Relaxed crystal structures

Hf2NbC2 (C2/c), relaxed in PBEsol:
{"group": "C2/c", "cell": {"a": 5.521, "b": 9.731, "c": 5.514, "beta": 108.2}, "sites": [["Hf", "4e", 0, 0.0758, 0.25], ["Hf", "4e", 0, 0.7524, 0.25], ["Nb", "4e", 0, 0.4379, 0.25], ["C", "8f", 0.2446, 0.4166, 0.001]]}
